Relaxed structures from a DFT study of the reaction Si (adatom) + In (top layer) → Si (top layer) + In (adatom) (an adatom's exchange into the top layer) on clean InN(10-10)

They can include metastable forms and reference structures, such as a clean host or a free molecule. Learned potentials proposed many of the starting structures, and made any amorphous part.

A slab (H16In48N48Si), relaxed in r2SCAN+rVV10 with the first 48 atoms held:
113
Lattice="14.1508 0 0 0 11.4112 0 0 0 22.5" pbc="T T F"
H 0 5.147 6
H 3.538 5.147 6
H 7.075 5.147 6
H 10.613 5.147 6
H 0 10.852 6
H 3.538 10.852 6
H 7.075 10.852 6
H 10.613 10.852 6
H 0 2.487 6.701
H 3.538 2.487 6.701
H 7.075 2.487 6.701
H 10.613 2.487 6.701
H 0 8.193 6.701
H 3.538 8.193 6.701
H 7.075 8.193 6.701
H 10.613 8.193 6.701
In 0 0 7.658
In 3.538 0 7.658
In 7.075 0 7.658
In 10.613 0 7.658
N 0 2.165 7.658
N 3.538 2.165 7.658
N 7.075 2.165 7.658
N 10.613 2.165 7.658
In 0 5.706 7.658
In 3.538 5.706 7.658
In 7.075 5.706 7.658
In 10.613 5.706 7.658
N 0 7.87 7.658
N 3.538 7.87 7.658
N 7.075 7.87 7.658
N 10.613 7.87 7.658
In 1.769 2.853 8.68
In 5.307 2.853 8.68
In 8.844 2.853 8.68
In 12.382 2.853 8.68
N 1.769 5.018 8.68
N 5.307 5.018 8.68
N 8.844 5.018 8.68
N 12.382 5.018 8.68
In 1.769 8.558 8.68
In 5.307 8.558 8.68
In 8.844 8.558 8.68
In 12.382 8.558 8.68
N 1.769 10.723 8.68
N 5.307 10.723 8.68
N 8.844 10.723 8.68
N 12.382 10.723 8.68
N 1.767 2.124 10.69
N 5.303 2.129 10.719
N 8.84 2.128 10.717
N 12.388 2.116 10.718
In 8.847 5.649 10.746
In 1.754 5.679 10.714
In 5.34 5.668 10.723
In 12.361 5.67 10.729
N 5.32 7.844 10.705
N 8.845 7.834 10.709
N 1.752 7.851 10.705
N 12.386 7.852 10.714
In 1.738 11.364 10.708
In 5.34 11.363 10.716
In 12.386 11.344 10.76
In 8.84 11.357 10.756
In 3.531 2.894 11.625
In 7.075 2.84 11.736
In 10.615 2.84 11.726
In 0.002 2.861 11.657
N 3.543 5.027 11.718
N 14.142 5.004 11.74
In 3.538 8.509 11.681
In 7.087 8.545 11.721
In 10.609 8.537 11.728
In 14.145 8.553 11.726
N 3.534 10.677 11.686
N 7.075 4.996 11.79
N 10.617 4.997 11.786
N 7.056 10.706 11.829
N 10.613 10.696 11.791
N 0.029 10.723 11.851
In 3.493 0.013 13.657
N 6.998 2.106 13.833
N 10.664 2.11 13.818
N 0.286 2.182 13.844
N 3.266 2.199 13.804
In 3.543 5.62 13.818
In 14.141 5.62 13.84
N 0.027 7.785 13.823
N 3.511 7.779 13.784
N 7.061 7.826 13.818
N 10.631 7.81 13.823
In 7.071 5.649 13.907
In 10.624 5.639 13.91
In 10.617 11.365 13.903
In 0.082 11.398 13.965
In 7.034 11.366 13.95
Si 1.771 2.984 14.171
N 1.775 4.601 14.471
In 8.838 2.95 14.595
In 12.461 2.946 14.614
In 5.219 2.982 14.621
In 1.774 8.677 14.57
In 5.281 8.663 14.566
In 8.853 8.682 14.606
In 12.396 8.701 14.601
N 5.268 5.014 14.829
N 8.842 4.985 14.824
N 12.418 4.977 14.83
N 8.828 10.72 14.847
N 12.432 10.749 14.825
N 1.912 10.72 14.949
N 5.136 10.748 14.894
In 3.547 11.08 16.702
